Relaxed structures from a DFT study of an uncharged 180° domain wall in an NbOI2-type monolayer of NbOI2; at +2% strain along the metal-oxygen chain axis with the other axis held

They can include metastable forms, forms that only their symmetry keeps from distorting, and reference structures, such as a clean host or a free molecule. Many lattices were held, and may come from another functional.

A free-standing sheet (8 I, 4 Nb and 4 O atoms), relaxed in r2SCAN+rVV10:
16
Lattice="3.9717 0 0 0 15.0224 0 0 0 19" pbc="T T F"
I 0.051 0 7.202
I 0.051 7.511 7.202
I 3.947 3.756 7.632
I 0.126 11.267 7.632
Nb 0.196 1.557 9.5
O 2.003 1.571 9.5
O 2.003 5.94 9.5
Nb 0.196 5.954 9.5
O 2.07 9.083 9.5
Nb 3.877 9.069 9.5
O 2.07 13.451 9.5
Nb 3.877 13.465 9.5
I 3.947 3.756 11.368
I 0.126 11.267 11.368
I 0.051 0 11.798
I 0.051 7.511 11.798

A free-standing sheet (8 I, 4 Nb and 4 O atoms), relaxed in r2SCAN+rVV10:
16
Lattice="3.9717 0 0 0 15.0224 0 0 0 19" pbc="T T F"
I 0.007 0 7.208
I 0.007 7.511 7.208
I 3.949 3.756 7.627
I 3.949 11.267 7.627
Nb 0.199 1.561 9.5
O 2.004 1.587 9.5
O 2.004 5.925 9.5
Nb 0.199 5.95 9.5
Nb 0.199 9.072 9.5
O 2.004 9.098 9.5
O 2.004 13.436 9.5
Nb 0.199 13.462 9.5
I 3.949 3.756 11.373
I 3.949 11.267 11.373
I 0.007 0 11.792
I 0.007 7.511 11.792

A free-standing sheet (8 I, 4 Nb and 4 O atoms), relaxed in r2SCAN+rVV10:
16
Lattice="3.9717 0 0 0 15.0224 0 0 0 19" pbc="T T F"
I 0.026 0 7.208
I 0.076 7.511 7.208
I 0.051 3.756 7.626
I 0.051 11.267 7.626
O 2.004 1.587 9.5
Nb 3.809 1.561 9.5
O 2.069 5.925 9.5
Nb 0.263 5.95 9.5
Nb 0.263 9.072 9.5
O 2.069 9.098 9.5
O 2.004 13.436 9.5
Nb 3.809 13.462 9.5
I 0.051 3.756 11.374
I 0.051 11.267 11.374
I 0.026 0 11.792
I 0.076 7.511 11.792

A free-standing sheet (16 I, 8 Nb and 8 O atoms), relaxed in r2SCAN+rVV10:
32
Lattice="3.9717 0 0 0 30.0447 0 0 0 19" pbc="T T F"
I 0.051 0 7.202
I 0.001 7.511 7.209
I 0.051 15.022 7.202
I 0.101 22.534 7.209
I 3.944 3.753 7.629
I 3.944 11.269 7.629
I 0.129 18.776 7.629
I 0.129 26.291 7.629
Nb 0.196 1.557 9.5
O 2.003 1.571 9.5
O 1.998 5.924 9.5
Nb 0.193 5.95 9.5
Nb 0.193 9.072 9.5
O 1.998 9.098 9.5
Nb 0.196 13.465 9.5
O 2.003 13.451 9.5
O 2.07 16.594 9.5
Nb 3.877 16.579 9.5
O 2.075 20.947 9.5
Nb 3.88 20.973 9.5
O 2.075 24.12 9.5
Nb 3.88 24.095 9.5
O 2.07 28.473 9.5
Nb 3.877 28.488 9.5
I 3.944 3.753 11.371
I 3.944 11.269 11.371
I 0.129 18.776 11.371
I 0.129 26.291 11.371
I 0.051 0 11.798
I 0.001 7.511 11.791
I 0.051 15.022 11.798
I 0.101 22.534 11.791

A free-standing sheet (16 I, 8 Nb and 8 O atoms), relaxed in r2SCAN+rVV10:
32
Lattice="3.9717 0 0 0 30.0447 0 0 0 19" pbc="T T F"
I 0.007 0 7.208
I 0.007 7.511 7.208
I 0.007 15.022 7.208
I 0.007 22.534 7.208
I 3.949 3.756 7.627
I 3.949 11.267 7.627
I 3.949 18.778 7.627
I 3.949 26.289 7.627
Nb 0.2 1.561 9.5
O 2.004 1.587 9.5
O 2.004 5.925 9.5
Nb 0.2 5.95 9.5
Nb 0.2 9.072 9.5
O 2.004 9.098 9.5
O 2.004 13.436 9.5
Nb 0.2 13.462 9.5
Nb 0.2 16.583 9.5
O 2.004 16.609 9.5
O 2.004 20.947 9.5
Nb 0.2 20.973 9.5
Nb 0.2 24.094 9.5
O 2.004 24.12 9.5
Nb 0.2 28.484 9.5
O 2.004 28.458 9.5
I 3.949 3.756 11.373
I 3.949 11.267 11.373
I 3.949 18.778 11.373
I 3.949 26.289 11.373
I 0.007 0 11.792
I 0.007 7.511 11.792
I 0.007 15.022 11.792
I 0.007 22.534 11.792

A free-standing sheet (16 I, 8 Nb and 8 O atoms), relaxed in r2SCAN+rVV10:
32
Lattice="3.9717 0 0 0 30.0447 0 0 0 19" pbc="T T F"
I 0.028 0 7.208
I 0.073 7.511 7.208
I 0.073 15.022 7.208
I 0.028 22.534 7.208
I 0.051 3.756 7.626
I 0.041 11.267 7.627
I 0.051 18.778 7.626
I 0.06 26.289 7.627
O 2.005 1.587 9.5
Nb 3.81 1.561 9.5
O 2.068 5.925 9.5
Nb 0.262 5.95 9.5
Nb 0.264 9.072 9.5
O 2.069 9.098 9.5
O 2.069 13.436 9.5
Nb 0.264 13.462 9.5
Nb 0.262 16.583 9.5
O 2.068 16.609 9.5
O 2.005 20.947 9.5
Nb 3.81 20.973 9.5
O 2.004 24.12 9.5
Nb 3.808 24.094 9.5
O 2.004 28.458 9.5
Nb 3.808 28.484 9.5
I 0.051 3.756 11.374
I 0.041 11.267 11.373
I 0.051 18.778 11.374
I 0.06 26.289 11.373
I 0.028 0 11.792
I 0.073 7.511 11.792
I 0.073 15.022 11.792
I 0.028 22.534 11.792

A free-standing sheet (8 I, 4 Nb and 4 O atoms), relaxed in PBEsol:
16
Lattice="3.937 0 0 0 14.9329 0 0 0 19" pbc="T T F"
I 0.05 0 7.225
I 0.05 7.466 7.225
I 3.927 3.733 7.65
I 0.11 11.2 7.65
Nb 0.176 1.554 9.5
O 2.002 1.573 9.5
Nb 0.176 5.912 9.5
O 2.002 5.893 9.5
O 2.035 9.04 9.5
Nb 3.862 9.021 9.5
O 2.035 13.36 9.5
Nb 3.862 13.378 9.5
I 3.927 3.733 11.35
I 0.11 11.2 11.35
I 0.05 0 11.775
I 0.05 7.466 11.775

A free-standing sheet (8 I, 4 Nb and 4 O atoms), relaxed in PBEsol:
16
Lattice="3.937 0 0 0 14.9329 0 0 0 19" pbc="T T F"
I 0.012 0 7.23
I 0.012 7.466 7.23
I 3.921 3.733 7.646
I 3.921 11.2 7.646
Nb 0.175 1.557 9.5
O 1.998 1.586 9.5
Nb 0.175 5.909 9.5
O 1.998 5.88 9.5
Nb 0.175 9.024 9.5
O 1.998 9.053 9.5
O 1.998 13.347 9.5
Nb 0.175 13.375 9.5
I 3.921 3.733 11.354
I 3.921 11.2 11.354
I 0.012 0 11.77
I 0.012 7.466 11.77

A free-standing sheet (8 I, 4 Nb and 4 O atoms), relaxed in PBEsol:
16
Lattice="3.937 0 0 0 14.9329 0 0 0 19" pbc="T T F"
I 0.029 0 7.229
I 0.071 7.466 7.229
I 0.05 3.733 7.646
I 0.05 11.2 7.646
O 1.983 1.585 9.5
Nb 3.808 1.557 9.5
Nb 0.229 5.909 9.5
O 2.054 5.882 9.5
Nb 0.229 9.024 9.5
O 2.054 9.051 9.5
O 1.983 13.348 9.5
Nb 3.808 13.376 9.5
I 0.05 3.733 11.354
I 0.05 11.2 11.354
I 0.029 0 11.771
I 0.071 7.466 11.771

A free-standing sheet (16 I, 8 Nb and 8 O atoms), relaxed in PBEsol:
32
Lattice="3.937 0 0 0 29.8658 0 0 0 19" pbc="T T F"
I 0.05 0 7.225
I 0.015 7.466 7.23
I 0.05 14.933 7.225
I 0.086 22.399 7.23
I 3.925 3.731 7.648
I 3.925 11.201 7.648
I 0.112 18.664 7.648
I 0.112 26.134 7.648
Nb 0.176 1.554 9.5
O 2.002 1.573 9.5
Nb 0.176 5.909 9.5
O 2 5.88 9.5
Nb 0.176 9.024 9.5
O 2 9.053 9.5
Nb 0.176 13.379 9.5
O 2.002 13.36 9.5
O 2.035 16.506 9.5
Nb 3.861 16.487 9.5
O 2.037 20.813 9.5
Nb 3.861 20.842 9.5
O 2.037 23.986 9.5
Nb 3.861 23.957 9.5
O 2.035 28.293 9.5
Nb 3.861 28.312 9.5
I 3.925 3.731 11.352
I 3.925 11.201 11.352
I 0.112 18.664 11.352
I 0.112 26.134 11.352
I 0.05 0 11.775
I 0.015 7.466 11.77
I 0.05 14.933 11.775
I 0.086 22.399 11.77

A free-standing sheet (16 I, 8 Nb and 8 O atoms), relaxed in PBEsol:
32
Lattice="3.937 0 0 0 29.8658 0 0 0 19" pbc="T T F"
I 0.012 0 7.23
I 0.012 7.466 7.23
I 0.012 14.933 7.23
I 0.012 22.399 7.23
I 3.921 3.733 7.646
I 3.921 11.2 7.646
I 3.921 18.666 7.646
I 3.921 26.133 7.646
Nb 0.175 1.557 9.5
O 1.998 1.586 9.5
Nb 0.175 5.909 9.5
O 1.998 5.88 9.5
Nb 0.175 9.024 9.5
O 1.998 9.053 9.5
O 1.998 13.347 9.5
Nb 0.175 13.375 9.5
Nb 0.175 16.49 9.5
O 1.998 16.519 9.5
Nb 0.175 20.842 9.5
O 1.998 20.813 9.5
Nb 0.175 23.957 9.5
O 1.998 23.985 9.5
Nb 0.175 28.308 9.5
O 1.998 28.28 9.5
I 3.921 3.733 11.354
I 3.921 11.2 11.354
I 3.921 18.666 11.354
I 3.921 26.133 11.354
I 0.012 0 11.77
I 0.012 7.466 11.77
I 0.012 14.933 11.77
I 0.012 22.399 11.77

A free-standing sheet (16 I, 8 Nb and 8 O atoms), relaxed in PBEsol:
32
Lattice="3.937 0 0 0 29.8658 0 0 0 19" pbc="T T F"
I 0.031 0 7.229
I 0.069 7.467 7.229
I 0.069 14.933 7.229
I 0.031 22.4 7.229
I 0.05 3.733 7.646
I 0.04 11.2 7.646
I 0.05 18.666 7.646
I 0.06 26.133 7.646
O 1.984 1.585 9.5
Nb 3.808 1.557 9.5
Nb 0.229 5.909 9.5
O 2.054 5.881 9.5
Nb 0.23 9.024 9.5
O 2.054 9.052 9.5
O 2.054 13.347 9.5
Nb 0.23 13.376 9.5
Nb 0.229 16.49 9.5
O 2.054 16.518 9.5
O 1.984 20.814 9.5
Nb 3.808 20.842 9.5
O 1.983 23.985 9.5
Nb 3.807 23.957 9.5
O 1.983 28.28 9.5
Nb 3.807 28.308 9.5
I 0.05 3.733 11.354
I 0.04 11.2 11.354
I 0.05 18.666 11.354
I 0.06 26.133 11.354
I 0.031 0 11.771
I 0.069 7.467 11.771
I 0.069 14.933 11.771
I 0.031 22.4 11.771

A free-standing sheet (8 I, 4 Nb and 4 O atoms), relaxed in LDA:
16
Lattice="3.9104 0 0 0 14.8044 0 0 0 19" pbc="T T F"
I 0.05 0 7.236
I 0.05 7.402 7.236
I 0 3.701 7.656
I 0.099 11.103 7.656
Nb 0.155 1.543 9.5
O 1.999 1.564 9.5
O 1.999 5.839 9.5
Nb 0.155 5.86 9.5
Nb 3.855 8.945 9.5
O 2.011 8.966 9.5
O 2.011 13.241 9.5
Nb 3.855 13.262 9.5
I 0 3.701 11.344
I 0.099 11.103 11.344
I 0.05 0 11.764
I 0.05 7.402 11.764

A free-standing sheet (8 I, 4 Nb and 4 O atoms), relaxed in LDA:
16
Lattice="3.9104 0 0 0 14.8044 0 0 0 19" pbc="T T F"
I 0.017 0 7.239
I 0.017 7.402 7.239
I 3.902 3.701 7.653
I 3.902 11.103 7.653
Nb 0.152 1.545 9.5
O 1.993 1.572 9.5
O 1.993 5.83 9.5
Nb 0.152 5.858 9.5
Nb 0.152 8.947 9.5
O 1.993 8.974 9.5
O 1.993 13.232 9.5
Nb 0.152 13.26 9.5
I 3.902 3.701 11.347
I 3.902 11.103 11.347
I 0.017 0 11.761
I 0.017 7.402 11.761

A free-standing sheet (8 I, 4 Nb and 4 O atoms), relaxed in LDA:
16
Lattice="3.9104 0 0 0 14.8044 0 0 0 19" pbc="T T F"
I 0.03 0 7.239
I 0.07 7.402 7.239
I 0.05 3.701 7.654
I 0.05 11.103 7.654
Nb 3.809 1.544 9.5
O 1.967 1.571 9.5
O 2.043 5.831 9.5
Nb 0.201 5.858 9.5
Nb 0.201 8.947 9.5
O 2.043 8.974 9.5
O 1.967 13.233 9.5
Nb 3.809 13.26 9.5
I 0.05 3.701 11.346
I 0.05 11.103 11.346
I 0.03 0 11.761
I 0.07 7.402 11.761

A free-standing sheet (16 I, 8 Nb and 8 O atoms), relaxed in LDA:
32
Lattice="3.9104 0 0 0 29.6089 0 0 0 19" pbc="T T F"
I 0.05 0 7.236
I 0.02 7.402 7.239
I 0.05 14.804 7.236
I 0.079 22.207 7.239
I 3.908 3.7 7.655
I 3.908 11.105 7.655
I 0.102 18.504 7.655
I 0.102 25.909 7.655
Nb 0.155 1.542 9.5
O 1.999 1.564 9.5
O 1.996 5.83 9.5
Nb 0.155 5.857 9.5
Nb 0.155 8.947 9.5
O 1.996 8.975 9.5
O 1.999 13.241 9.5
Nb 0.155 13.262 9.5
Nb 3.855 16.347 9.5
O 2.011 16.368 9.5
O 2.014 20.634 9.5
Nb 3.855 20.662 9.5
O 2.014 23.779 9.5
Nb 3.855 23.752 9.5
O 2.011 28.045 9.5
Nb 3.855 28.066 9.5
I 3.908 3.7 11.345
I 3.908 11.105 11.345
I 0.102 18.504 11.345
I 0.102 25.909 11.345
I 0.05 0 11.764
I 0.02 7.402 11.761
I 0.05 14.804 11.764
I 0.079 22.207 11.761

A free-standing sheet (16 I, 8 Nb and 8 O atoms), relaxed in LDA:
32
Lattice="3.9104 0 0 0 29.6089 0 0 0 19" pbc="T T F"
I 0.017 0 7.239
I 0.017 7.402 7.239
I 0.017 14.804 7.239
I 0.017 22.207 7.239
I 3.902 3.701 7.653
I 3.902 11.103 7.653
I 3.902 18.506 7.653
I 3.902 25.908 7.653
Nb 0.152 1.545 9.5
O 1.993 1.572 9.5
O 1.993 5.83 9.5
Nb 0.152 5.858 9.5
Nb 0.152 8.947 9.5
O 1.993 8.974 9.5
O 1.993 13.232 9.5
Nb 0.152 13.26 9.5
Nb 0.152 16.349 9.5
O 1.993 16.377 9.5
O 1.993 20.634 9.5
Nb 0.152 20.662 9.5
Nb 0.152 23.751 9.5
O 1.993 23.779 9.5
O 1.993 28.037 9.5
Nb 0.152 28.064 9.5
I 3.902 3.701 11.347
I 3.902 11.103 11.347
I 3.902 18.506 11.347
I 3.902 25.908 11.347
I 0.017 0 11.761
I 0.017 7.402 11.761
I 0.017 14.804 11.761
I 0.017 22.207 11.761

A free-standing sheet (16 I, 8 Nb and 8 O atoms), relaxed in LDA:
32
Lattice="3.9104 0 0 0 29.6089 0 0 0 19" pbc="T T F"
I 0.032 0 7.239
I 0.067 7.402 7.239
I 0.067 14.804 7.239
I 0.032 22.207 7.239
I 0.05 3.701 7.653
I 0.042 11.103 7.654
I 0.05 18.506 7.653
I 0.057 25.908 7.654
Nb 3.809 1.545 9.5
O 1.968 1.572 9.5
O 2.042 5.831 9.5
Nb 0.201 5.858 9.5
Nb 0.201 8.947 9.5
O 2.043 8.974 9.5
O 2.043 13.232 9.5
Nb 0.201 13.26 9.5
Nb 0.201 16.349 9.5
O 2.042 16.376 9.5
O 1.968 20.635 9.5
Nb 3.809 20.662 9.5
O 1.967 23.779 9.5
Nb 3.809 23.751 9.5
O 1.967 28.037 9.5
Nb 3.809 28.064 9.5
I 0.05 3.701 11.347
I 0.042 11.103 11.346
I 0.05 18.506 11.347
I 0.057 25.908 11.346
I 0.032 0 11.761
I 0.067 7.402 11.761
I 0.067 14.804 11.761
I 0.032 22.207 11.761
